Relaxed structures from a DFT study of a Si vacancy near the interface of SiO2 on the polar faces of 4H-SiC

They can include metastable forms and reference structures, such as a clean host or a free molecule. Learned potentials proposed many of the starting structures, and made any amorphous part.

A periodic cell (C91H8O63Si119, charge -4), relaxed in r2SCAN:
281
Lattice="11.0972 0 0 -0.4268 11.089 0 -0.8096 0.6209 25.9901" pbc="T T T"
C 4.061 4.633 0.509
C 4.931 1.634 0.65
C 3.169 7.62 0.628
C 7.956 1.036 0.74
C 0.971 5.294 0.734
C 6.158 6.862 0.703
C 0.183 8.281 0.749
C 8.274 9.027 0.701
C 5.284 9.812 0.722
C 10.841 0.111 0.768
C 1.881 2.377 0.763
C 10.009 3.058 0.765
C 7.032 3.89 0.784
C 9.178 6.064 0.822
C 2.307 10.559 0.757
Si 3.618 2.889 1.247
Si 2.748 5.853 1.184
Si 5.747 5.132 1.309
Si 4.881 8.099 1.347
Si 7.013 10.314 1.321
Si 1.434 0.654 1.397
Si 6.61 2.167 1.367
Si 0.591 3.569 1.4
Si 8.743 4.314 1.411
Si -0.226 6.595 1.441
Si 7.863 7.337 1.369
Si 1.876 8.814 1.352
Si 9.985 9.496 1.438
Si 4.033 11.029 1.371
Si 9.607 1.339 1.58
C 2.758 5.842 3.127
C 6.89 10.285 3.114
C 6.591 2.158 3.239
C 3.62 2.901 3.166
C 5.728 5.115 3.201
C 7.878 7.335 3.235
C 4.887 8.057 3.222
C 1.934 8.804 3.233
C 10.107 9.42 3.208
C 4.009 11.054 3.243
C 1.453 0.668 3.262
C 9.618 1.506 3.324
C 0.642 3.609 3.271
C 8.718 4.379 3.276
C -0.218 6.54 3.292
Si 6.212 0.396 3.821
Si 3.158 1.17 3.84
Si 5.319 3.38 3.831
Si 2.337 4.129 3.807
Si 7.449 5.622 3.842
Si 4.451 6.352 3.809
Si 1.49 7.08 3.83
Si 6.631 8.654 3.799
Si 3.621 9.308 3.841
Si 0.558 10.011 3.847
Si 0.15 1.872 3.901
Si 8.334 2.598 3.874
Si 10.447 4.829 3.875
Si 9.599 7.86 3.857
C 6.17 0.421 5.744
C 5.312 3.387 5.745
C 2.344 4.132 5.736
C 7.442 5.606 5.749
C 4.455 6.35 5.729
C 1.494 7.077 5.745
C 6.594 8.576 5.728
C 3.182 1.176 5.759
C 0.204 1.902 5.798
C 8.294 2.642 5.777
C 10.444 4.849 5.773
C 9.589 7.808 5.766
C 3.611 9.307 5.756
C 0.625 10.03 5.769
C 8.729 10.761 5.928
Si 9.566 1.348 6.329
Si 6.597 2.13 6.344
Si 5.734 5.118 6.339
Si -0.226 6.59 6.345
Si 7.871 7.352 6.329
Si 4.903 8.084 6.342
Si 9.972 9.574 6.337
Si 7.073 10.301 6.333
Si 1.467 0.666 6.369
Si 3.612 2.893 6.362
Si 0.633 3.619 6.358
Si 8.725 4.356 6.351
Si 2.763 5.851 6.359
Si 1.901 8.813 6.36
Si 4.051 11.032 6.358
C 5.729 5.119 8.247
C 7.865 7.344 8.238
C 1.477 0.674 8.294
C 9.582 1.422 8.275
C 6.581 2.134 8.26
C 3.613 2.891 8.287
C 0.646 3.636 8.264
C 8.733 4.371 8.259
C 2.761 5.848 8.282
C -0.209 6.587 8.251
C 4.887 8.071 8.268
C 1.911 8.8 8.282
C 10.029 9.527 8.3
C 6.994 10.284 8.306
C 4.031 11.025 8.288
Si 10.038 3.112 8.841
Si 6.997 3.862 8.821
Si 9.163 6.128 8.811
Si 7.883 0.917 8.884
Si 4.887 1.654 8.914
Si 1.906 2.402 8.903
Si 4.036 4.614 8.897
Si 1.052 5.353 8.891
Si 6.17 6.844 8.867
Si 3.192 7.575 8.896
Si 0.197 8.311 8.889
Si 8.3 9.068 8.873
Si 5.313 9.794 8.907
Si 2.328 10.529 8.895
Si -0.676 11.269 8.879
C 10.054 3.112 10.727
C 6.986 3.857 10.694
C 9.163 6.13 10.682
C 7.877 0.931 10.832
C 1.907 2.414 10.836
C 4.039 4.615 10.829
C 1.054 5.349 10.827
C 6.166 6.837 10.791
C 3.193 7.572 10.828
C 0.2 8.296 10.808
C 8.295 9.053 10.804
C 5.301 9.789 10.841
C 2.324 10.529 10.81
C -0.668 11.281 10.807
C 4.879 1.655 10.873
Si 8.734 4.365 11.097
Si 1.468 0.68 11.401
Si 9.587 1.433 11.432
Si 6.607 2.169 11.435
Si 0.605 3.629 11.446
Si 5.772 5.1 11.379
Si 2.764 5.85 11.443
Si -0.255 6.569 11.39
Si 7.883 7.312 11.377
Si 1.897 8.804 11.412
Si 10.014 9.549 11.383
Si 7.019 10.286 11.424
Si 3.601 2.905 11.483
Si 4.899 8.067 11.452
Si 4.018 11.002 11.469
C 8.734 4.348 12.832
C 1.475 0.683 13.278
C 5.812 5.087 13.281
C -0.286 6.538 13.312
C 7.898 7.279 13.295
C 1.879 8.803 13.306
C 10.015 9.564 13.276
C 7.019 10.286 13.337
C 9.582 1.46 13.445
C 6.617 2.183 13.393
C 0.565 3.632 13.426
C 2.782 5.864 13.369
C 4.916 8.06 13.421
C 4.017 10.989 13.413
C 3.581 2.926 13.473
Si 7.633 5.447 13.802
Si 9.595 7.821 13.849
Si 8.354 2.885 13.881
Si 10.193 4.799 13.855
Si 4.55 6.305 13.922
Si 1.419 7.079 13.896
Si 0.615 10.05 13.887
Si 8.727 10.785 13.93
Si 6.169 0.434 13.958
Si 3.161 1.154 13.964
Si 0.221 1.88 13.994
Si 5.346 3.417 13.96
Si 2.247 4.199 14.04
Si 6.659 8.534 13.963
Si 3.556 9.225 14.03
C 8.716 4.412 15.158
H 1.266 7.151 15.347
O 9.536 7.951 15.492
O 0.67 10.213 15.547
O 6.063 0.434 15.588
O 2.956 1.034 15.608
O 5.503 3.625 15.607
O 4.779 6.169 15.567
O 6.981 8.57 15.611
O 8.731 10.527 15.576
O 0.423 1.663 15.672
O 2.005 4.482 15.674
O 3.329 8.958 15.666
Si 8.482 9.014 16.129
Si 1.528 0.548 16.223
H 8.696 4.452 16.245
Si 5.183 4.918 16.52
Si 6.211 0.755 17.141
H 10.379 1.738 17.063
Si 2.403 5.137 17.102
O 2.442 6.755 17.118
Si 3.078 8.252 17.111
O 7.433 1.793 17.332
O 3.885 4.582 17.431
O 4.87 1.465 17.733
O 6.275 5.286 17.656
O 8.745 8.96 17.704
O 4.541 8.177 17.79
O 1.22 11.502 17.831
O 10.006 1.536 17.935
O 6.064 10.418 17.88
O 2.096 9.106 18.081
O 1.5 4.59 18.331
Si 8.601 2.149 18.392
O 8.716 3.772 18.532
Si 5.567 9.074 18.643
O 8.937 6.481 18.705
Si 8.384 7.993 18.941
Si 1.473 10.328 18.949
Si 4.545 2.216 19.137
O 6.771 8.075 19.053
Si 5.879 5.037 19.248
O 2.985 2.609 19.274
O 5.487 3.481 19.404
Si 8.699 5.076 19.498
Si 1.878 3.716 19.661
H 4.829 5.931 19.724
O 0.059 10.009 19.651
O 8.166 1.435 19.775
O 4.826 9.551 19.98
O 7.218 5.231 20.137
O 0.518 3.009 20.184
O 2.497 10.681 20.174
O 4.964 1.158 20.269
O 9.043 8.589 20.271
O 9.801 4.872 20.648
Si 4.052 10.77 20.69
Si -1.004 9.682 20.837
O 2.439 4.657 20.875
Si 8.661 1.159 21.294
Si -0.515 3.605 21.309
O 9.252 10.982 21.299
O 9.52 2.474 21.702
O 1.033 6.68 21.743
O -0.228 8.998 22.068
O 7.327 0.938 22.183
Si 1.664 5.251 22.195
O 4.522 10.679 22.222
O 0.431 4.201 22.489
Si 0.191 7.612 22.786
Si 5.62 11.536 23.1
O 9.96 6.774 23.204
O 2.551 5.514 23.501
O 5.202 1.595 23.803
O 1.172 7.889 24.027
O 8.859 4.434 24.056
O 4.082 3.698 24.214
O 9.741 2.017 24.304
O 5.072 5.999 24.301
O 3.934 8.186 24.26
O 6.663 8.26 24.266
O 2.34 10.101 24.307
O 8.697 10.384 24.313
O 6.169 10.651 24.291
O -0.013 11.258 24.319
O 2.631 1.561 24.353
Si 9.58 5.851 24.497
Si 3.686 5.176 24.642
Si 4.067 2.206 24.779
Si 5.32 7.521 24.844
Si 2.445 8.562 24.793
Si 7.32 9.674 24.874
Si 1.48 11.314 24.923
Si 9.621 11.624 24.927
Si 8.795 3.114 25.071
O 7.425 2.162 25.314
O -0.084 5.689 25.275
O 8.515 6.724 25.346
H -0.598 8.815 25.647
H 4.371 10.425 25.626
H 0.986 3.009 25.659
H 6.266 4.497 25.681

A periodic cell (C91H8O63Si119), relaxed in r2SCAN:
281
Lattice="11.0972 0 0 -0.4268 11.089 0 -0.8096 0.6209 25.9901" pbc="T T T"
C 4.016 4.61 0.506
C 3.126 7.607 0.642
C 7.936 1.015 0.75
C 4.903 1.611 0.652
C 6.106 6.836 0.687
C 8.24 8.996 0.712
C 10.816 0.062 0.806
C 1.85 2.344 0.78
C 9.988 3.014 0.805
C 7 3.863 0.773
C 0.931 5.281 0.766
C 9.144 6.039 0.817
C 0.143 8.257 0.846
C 5.283 9.797 0.798
C 2.288 10.534 0.782
Si 3.591 2.87 1.238
Si 2.714 5.834 1.185
Si 6.568 2.15 1.35
Si 5.697 5.102 1.284
Si 7.801 7.286 1.333
Si 4.838 8.065 1.331
Si 7.016 10.299 1.292
Si 1.426 0.622 1.415
Si 0.577 3.549 1.4
Si 8.708 4.285 1.387
Si 1.853 8.799 1.375
Si 9.937 9.447 1.429
Si 4.009 11.021 1.373
Si 9.606 1.327 1.524
Si -0.282 6.565 1.488
C 2.708 5.831 3.136
C 6.573 2.128 3.236
C 3.589 2.872 3.167
C 5.681 5.079 3.181
C 7.785 7.273 3.19
C 4.83 8.059 3.213
C 7.032 10.293 3.22
C 1.434 0.625 3.299
C 0.595 3.586 3.274
C 8.71 4.321 3.256
C 1.852 8.796 3.273
C 9.945 9.444 3.333
C 4.016 11.018 3.251
C 9.584 1.347 3.364
C -0.295 6.559 3.362
Si 5.283 3.359 3.838
Si 2.318 4.109 3.827
Si 7.393 5.549 3.821
Si 4.417 6.326 3.819
Si 6.544 8.555 3.817
Si 6.162 0.407 3.867
Si 3.161 1.153 3.867
Si 0.194 1.877 3.94
Si 8.28 2.601 3.894
Si 10.416 4.812 3.905
Si 1.45 7.06 3.874
Si 3.565 9.295 3.872
Si 9.415 7.739 4.003
Si 0.537 9.99 3.955
Si 8.743 10.702 3.972
C 5.318 3.372 5.739
C 2.348 4.125 5.737
C 7.454 5.571 5.706
C 4.458 6.341 5.72
C 6.585 8.568 5.709
C 6.213 0.397 5.756
C 3.192 1.161 5.767
C 0.215 1.902 5.81
C 8.305 2.606 5.772
C 10.443 4.816 5.775
C 1.494 7.075 5.76
C 3.565 9.311 5.762
C 0.445 10.03 5.888
C 8.897 10.663 5.89
Si 7.951 7.336 6.179
Si 5.742 5.112 6.345
Si 1.482 0.677 6.428
Si 9.609 1.391 6.41
Si 6.595 2.128 6.378
Si 3.62 2.891 6.388
Si 0.654 3.627 6.393
Si 8.731 4.344 6.366
Si 2.771 5.844 6.386
Si -0.182 6.528 6.403
Si 4.876 8.071 6.359
Si 1.85 8.81 6.412
Si 7.08 10.25 6.405
Si 4.055 11.019 6.392
C 10.126 9.928 6.571
C 7.948 7.368 8.115
C 10.058 9.621 8.102
C 8.749 4.373 8.24
C 5.757 5.13 8.225
C 4.91 8.081 8.248
C 1.508 0.702 8.306
C 9.597 1.421 8.271
C 6.599 2.14 8.258
C 3.638 2.904 8.286
C 0.666 3.648 8.267
C 2.785 5.856 8.278
C -0.178 6.594 8.26
C 1.932 8.814 8.284
C 7.035 10.296 8.281
C 4.057 11.034 8.285
Si 7.015 3.874 8.83
Si 9.191 6.137 8.794
Si 6.218 6.86 8.824
Si 0.208 8.344 8.845
Si 8.355 9.079 8.816
Si -0.208 0.219 8.903
Si 7.896 0.937 8.913
Si 4.904 1.667 8.939
Si 1.936 2.428 8.934
Si 10.06 3.133 8.856
Si 4.064 4.63 8.913
Si 1.085 5.364 8.918
Si 3.214 7.579 8.911
Si 5.333 9.798 8.913
Si 2.355 10.544 8.917
C 9.18 6.14 10.647
C 10.074 3.121 10.714
C 7.007 3.867 10.681
C 6.206 6.858 10.74
C 0.204 8.333 10.749
C 8.34 9.071 10.737
C 7.9 0.945 10.82
C 1.932 2.436 10.836
C 4.065 4.633 10.82
C 1.078 5.365 10.823
C 3.216 7.588 10.814
C 5.334 9.804 10.815
C 2.351 10.548 10.802
C -0.644 11.301 10.794
C 4.902 1.67 10.867
Si 8.753 4.38 11.095
Si 1.496 0.7 11.411
Si 6.628 2.185 11.448
Si 5.801 5.121 11.374
Si -0.24 6.591 11.371
Si 7.914 7.329 11.356
Si 4.93 8.079 11.444
Si 1.913 8.822 11.402
Si 10.037 9.571 11.382
Si 7.051 10.297 11.415
Si 9.608 1.451 11.451
Si 3.626 2.925 11.502
Si 0.626 3.646 11.463
Si 2.789 5.865 11.456
Si 4.046 11.017 11.477
C 8.759 4.366 12.82
C 1.497 0.7 13.268
C 5.838 5.108 13.26
C -0.267 6.562 13.277
C 7.923 7.301 13.258
C 1.893 8.816 13.28
C 10.035 9.583 13.253
C 7.045 10.298 13.31
C 9.604 1.476 13.431
C 6.641 2.199 13.381
C 0.584 3.649 13.414
C 2.804 5.88 13.362
C 4.941 8.073 13.391
C 4.04 10.999 13.399
C 3.605 2.942 13.465
Si 10.215 4.822 13.846
Si 7.657 5.469 13.789
Si 9.615 7.84 13.833
Si 8.376 2.907 13.881
Si 4.575 6.321 13.92
Si 1.436 7.095 13.888
Si 6.683 8.548 13.947
Si 0.636 10.066 13.88
Si 8.749 10.799 13.924
Si 6.191 0.446 13.957
Si 3.184 1.167 13.966
Si 0.244 1.896 13.998
Si 5.371 3.438 13.959
Si 2.266 4.216 14.045
Si 3.574 9.232 14.022
C 8.738 4.443 15.145
H 1.262 7.166 15.334
O 9.554 7.965 15.466
O 0.686 10.228 15.529
O 6.078 0.447 15.575
O 2.973 1.042 15.599
O 5.534 3.649 15.592
O 4.809 6.185 15.552
O 7.004 8.58 15.583
O 3.338 8.949 15.64
O 8.75 10.536 15.557
O 0.443 1.676 15.66
O 2.007 4.493 15.662
Si 8.501 9.023 16.122
Si 1.545 0.559 16.224
H 8.717 4.487 16.231
Si 5.201 4.934 16.52
Si 6.226 0.756 17.14
H 10.4 1.748 17.112
Si 2.41 5.142 17.101
O 2.449 6.758 17.092
Si 3.082 8.257 17.103
O 7.448 1.795 17.318
O 3.894 4.582 17.407
O 4.885 1.458 17.741
O 6.286 5.3 17.655
O 8.765 8.963 17.69
O 4.542 8.192 17.782
O 1.226 11.514 17.826
O 6.086 10.412 17.856
O 10.009 1.52 17.967
O 2.087 9.115 18.053
O 1.51 4.589 18.328
Si 8.602 2.157 18.391
O 8.728 3.779 18.512
Si 5.585 9.075 18.628
O 8.958 6.484 18.691
Si 8.396 7.991 18.924
Si 1.479 10.331 18.937
O 6.784 8.068 19.027
Si 4.561 2.221 19.14
Si 5.888 5.047 19.249
O 2.999 2.612 19.282
O 5.498 3.489 19.401
Si 8.706 5.082 19.479
Si 1.882 3.709 19.654
H 4.834 5.938 19.725
O 0.07 10.024 19.658
O 8.146 1.466 19.785
O 4.868 9.563 19.978
O 7.232 5.239 20.133
O 0.526 2.999 20.191
O 2.513 10.671 20.159
O 4.974 1.17 20.288
O 9.046 8.593 20.261
O 9.799 4.866 20.642
Si 4.064 10.77 20.666
Si 10.084 9.696 20.815
O 2.423 4.661 20.881
Si 8.656 1.169 21.285
Si -0.521 3.598 21.292
O 9.239 10.986 21.306
O 9.521 2.472 21.738
O 1.025 6.701 21.757
O -0.26 9.02 22.082
O 7.34 0.935 22.224
Si 1.632 5.252 22.175
O 4.512 10.67 22.22
O 0.4 4.213 22.497
Si 0.161 7.63 22.764
Si 5.609 11.521 23.076
O 9.941 6.773 23.212
O 2.502 5.516 23.513
O 5.197 1.561 23.843
O 8.822 4.434 24.127
O 1.097 7.91 24.061
O 4.053 3.678 24.224
O 5.047 5.963 24.311
O 3.886 8.149 24.269
O 6.635 8.228 24.286
O 6.14 10.64 24.31
O 2.588 1.557 24.383
O 9.752 1.995 24.351
O 2.366 10.099 24.356
O 8.683 10.342 24.351
O -0.03 11.196 24.367
Si 9.566 5.863 24.489
Si 3.64 5.158 24.611
Si 4.041 2.184 24.758
Si 5.276 7.489 24.817
Si 2.4 8.542 24.781
Si 7.283 9.648 24.848
Si 1.471 11.294 24.93
Si 9.604 11.584 24.923
Si 8.784 3.091 25.068
O 7.429 2.11 25.342
O -0.128 5.666 25.321
O 8.522 6.755 25.361
H 0.952 2.961 25.675
H 6.225 4.468 25.668
H -0.697 8.824 25.741
H 4.458 10.44 25.695

A periodic cell (C91H8O63Si119, charge -4), relaxed in r2SCAN:
281
Lattice="11.0972 0 0 -0.4268 11.089 0 -0.8096 0.6209 25.9901" pbc="T T T"
C 4.063 4.631 0.508
C 3.17 7.62 0.621
C 7.959 1.039 0.737
C 4.935 1.629 0.651
C 1.886 2.383 0.748
C 0.972 5.298 0.721
C 6.155 6.86 0.693
C 8.275 9.027 0.692
C 10.847 0.11 0.751
C 10.014 3.057 0.772
C 7.034 3.887 0.784
C 9.18 6.065 0.813
C 0.178 8.289 0.784
C 5.297 9.812 0.773
C 2.314 10.557 0.753
Si 2.751 5.85 1.189
Si 3.621 2.891 1.255
Si 5.744 5.128 1.316
Si 7.028 10.313 1.291
Si 1.453 0.663 1.392
Si 6.603 2.171 1.373
Si 0.607 3.578 1.397
Si 8.739 4.321 1.413
Si -0.224 6.588 1.44
Si 7.854 7.324 1.367
Si 4.875 8.084 1.351
Si 1.885 8.811 1.357
Si 9.984 9.498 1.412
Si 4.029 11.034 1.383
Si 9.634 1.363 1.506
C 2.756 5.836 3.123
C 1.46 0.672 3.24
C 6.598 2.145 3.245
C 3.622 2.892 3.164
C 5.732 5.109 3.199
C 7.869 7.323 3.216
C 4.874 8.069 3.217
C 1.903 8.793 3.213
C 7.029 10.304 3.175
C 4.028 11.031 3.246
C 9.608 1.393 3.314
C 0.619 3.61 3.26
C 8.738 4.359 3.27
C -0.211 6.57 3.266
C 9.996 9.52 3.254
Si 2.338 4.121 3.829
Si 4.451 6.34 3.833
Si 6.601 8.572 3.845
Si 6.176 0.413 3.886
Si 3.165 1.164 3.88
Si 0.206 1.883 3.928
Si 8.312 2.624 3.918
Si 5.313 3.382 3.856
Si 10.45 4.859 3.914
Si 7.449 5.611 3.88
Si 1.488 7.076 3.855
Si 9.586 7.808 3.947
Si 3.588 9.299 3.887
Si 0.612 10.021 3.942
Si 8.729 10.748 3.962
C 5.31 3.381 5.749
C 2.345 4.123 5.736
C 4.453 6.337 5.732
C 1.496 7.067 5.742
C 9.547 7.627 5.702
C 6.599 8.563 5.733
C 0.798 10.072 5.704
C 8.59 10.878 5.716
C 6.127 0.414 5.768
C 3.178 1.2 5.771
C 0.199 1.884 5.792
C 8.297 2.669 5.787
C 10.466 4.822 5.783
C 7.411 5.597 5.76
C 3.634 9.278 5.771
Si -0.25 6.612 6.347
Si 7.921 7.353 6.341
Si 1.456 0.609 6.377
Si 9.564 1.345 6.364
Si 6.592 2.128 6.367
Si 3.615 2.891 6.379
Si 0.635 3.6 6.373
Si 8.727 4.385 6.365
Si 5.729 5.106 6.357
Si 2.752 5.851 6.37
Si 4.91 8.069 6.362
Si 1.872 8.827 6.362
Si 7.057 10.291 6.37
Si 4.01 11.023 6.379
C -0.211 6.582 8.25
C 7.863 7.337 8.243
C 1.475 0.668 8.296
C 9.575 1.396 8.262
C 6.58 2.129 8.266
C 3.611 2.889 8.292
C 0.646 3.623 8.265
C 8.731 4.369 8.261
C 5.723 5.112 8.253
C 2.758 5.842 8.283
C 4.89 8.061 8.272
C 1.907 8.795 8.282
C 7.009 10.281 8.291
C 4.023 11.018 8.294
C 10.01 9.538 8.5
Si 10.034 3.1 8.835
Si 6.997 3.861 8.828
Si 9.167 6.135 8.817
Si 7.883 0.908 8.896
Si 4.88 1.648 8.92
Si 1.902 2.385 8.907
Si 4.031 4.611 8.906
Si 1.041 5.353 8.891
Si 6.179 6.839 8.874
Si 3.18 7.577 8.897
Si 0.166 8.332 8.869
Si 8.335 9.062 8.872
Si 5.316 9.789 8.902
Si 2.312 10.517 8.9
Si -0.677 11.227 8.879
C 10.047 3.107 10.718
C 6.985 3.851 10.696
C 9.162 6.129 10.689
C 7.877 0.922 10.836
C 1.909 2.41 10.838
C 4.037 4.61 10.832
C 1.053 5.338 10.826
C 6.162 6.826 10.795
C 3.196 7.566 10.829
C 0.217 8.272 10.819
C 8.258 9.039 10.826
C 5.299 9.786 10.833
C 2.317 10.524 10.816
C -0.665 11.312 10.828
C 4.878 1.65 10.873
Si 8.734 4.367 11.1
Si 10.01 9.545 11.314
Si 1.46 0.679 11.41
Si 9.593 1.431 11.441
Si 6.607 2.162 11.436
Si 0.603 3.622 11.441
Si 5.769 5.095 11.383
Si 2.76 5.846 11.442
Si -0.25 6.568 11.393
Si 7.876 7.311 11.386
Si 4.9 8.061 11.448
Si 1.891 8.791 11.416
Si 7.015 10.273 11.436
Si 3.598 2.9 11.484
Si 4.011 10.996 11.464
C 8.734 4.342 12.835
C 1.478 0.679 13.289
C 5.811 5.081 13.285
C -0.288 6.53 13.319
C 7.896 7.269 13.307
C 1.882 8.799 13.313
C 10.012 9.561 13.255
C 7.014 10.285 13.348
C 6.615 2.179 13.393
C 0.562 3.626 13.426
C 2.78 5.859 13.37
C 4.916 8.057 13.422
C 4.018 10.984 13.412
C 9.576 1.459 13.453
C 3.581 2.92 13.474
Si 7.635 5.443 13.807
Si 9.597 7.824 13.84
Si 8.353 2.878 13.885
Si 10.191 4.796 13.858
Si 4.548 6.301 13.919
Si 1.416 7.075 13.897
Si 0.607 10.042 13.88
Si 8.732 10.778 13.92
Si 6.168 0.43 13.957
Si 3.161 1.147 13.965
Si 0.218 1.874 13.993
Si 5.344 3.411 13.957
Si 2.246 4.193 14.034
Si 6.661 8.53 13.965
Si 3.555 9.222 14.028
C 8.712 4.401 15.162
H 1.272 7.141 15.35
O 9.541 7.952 15.489
O 0.668 10.206 15.548
O 6.047 0.439 15.59
O 2.962 1.032 15.614
O 5.499 3.615 15.61
O 4.773 6.163 15.57
O 6.983 8.57 15.62
O 8.735 10.529 15.574
O 0.421 1.66 15.678
O 2.012 4.473 15.676
O 3.338 8.957 15.672
Si 8.489 9.015 16.119
Si 1.53 0.543 16.212
H 8.693 4.442 16.249
Si 5.183 4.911 16.514
Si 6.209 0.757 17.136
H 10.384 1.715 17.056
Si 2.409 5.132 17.097
O 2.448 6.748 17.13
Si 3.081 8.247 17.108
O 7.431 1.797 17.331
O 3.89 4.575 17.441
O 6.277 5.278 17.655
O 8.755 8.967 17.7
O 4.875 1.466 17.75
O 4.54 8.178 17.804
O 1.225 11.501 17.828
O 10.01 1.538 17.936
O 6.068 10.424 17.884
O 2.096 9.097 18.085
O 1.505 4.587 18.334
Si 8.604 2.15 18.38
O 8.72 3.772 18.537
Si 5.575 9.076 18.638
O 8.944 6.485 18.703
Si 8.391 7.998 18.928
Si 1.48 10.328 18.936
Si 4.551 2.22 19.147
O 6.779 8.077 19.051
Si 5.877 5.042 19.243
O 2.988 2.604 19.293
O 5.485 3.487 19.427
Si 8.696 5.081 19.49
Si 1.88 3.714 19.658
H 4.832 5.94 19.723
O 0.068 10.018 19.655
O 8.166 1.441 19.771
O 4.85 9.556 19.988
O 7.218 5.238 20.134
O 0.519 3.009 20.19
O 2.506 10.677 20.168
O 4.968 1.166 20.289
O 9.049 8.591 20.267
O 9.795 4.877 20.649
Si 4.058 10.77 20.681
Si -1.002 9.688 20.823
O 2.434 4.655 20.883
Si 8.662 1.162 21.282
Si -0.519 3.609 21.3
O 9.253 10.985 21.301
O 9.518 2.477 21.708
O 1.041 6.689 21.75
O -0.231 9.011 22.069
O 7.335 0.936 22.191
Si 1.657 5.25 22.194
O 4.519 10.677 22.224
O 0.417 4.21 22.492
Si 0.192 7.625 22.776
Si 5.619 11.533 23.087
O 9.959 6.786 23.197
O 2.54 5.509 23.509
O 5.211 1.588 23.816
O 1.157 7.907 24.034
O 8.851 4.444 24.07
O 4.091 3.697 24.216
O 9.75 2.022 24.298
O 5.071 5.994 24.295
O 3.934 8.185 24.252
O 6.663 8.256 24.263
O 2.363 10.107 24.316
O 8.701 10.381 24.308
O 6.166 10.653 24.294
O -0.003 11.249 24.316
O 2.632 1.567 24.354
Si 9.585 5.864 24.484
Si 3.682 5.173 24.639
Si 4.071 2.206 24.776
Si 5.316 7.515 24.834
Si 2.446 8.561 24.786
Si 7.319 9.67 24.854
Si 1.492 11.315 24.92
Si 9.63 11.623 24.902
Si 8.799 3.118 25.056
O 7.437 2.149 25.313
O -0.086 5.674 25.265
O 8.523 6.737 25.339
H 1 3.028 25.644
H 6.261 4.492 25.681
H -0.656 8.872 25.679
H 4.44 10.442 25.673
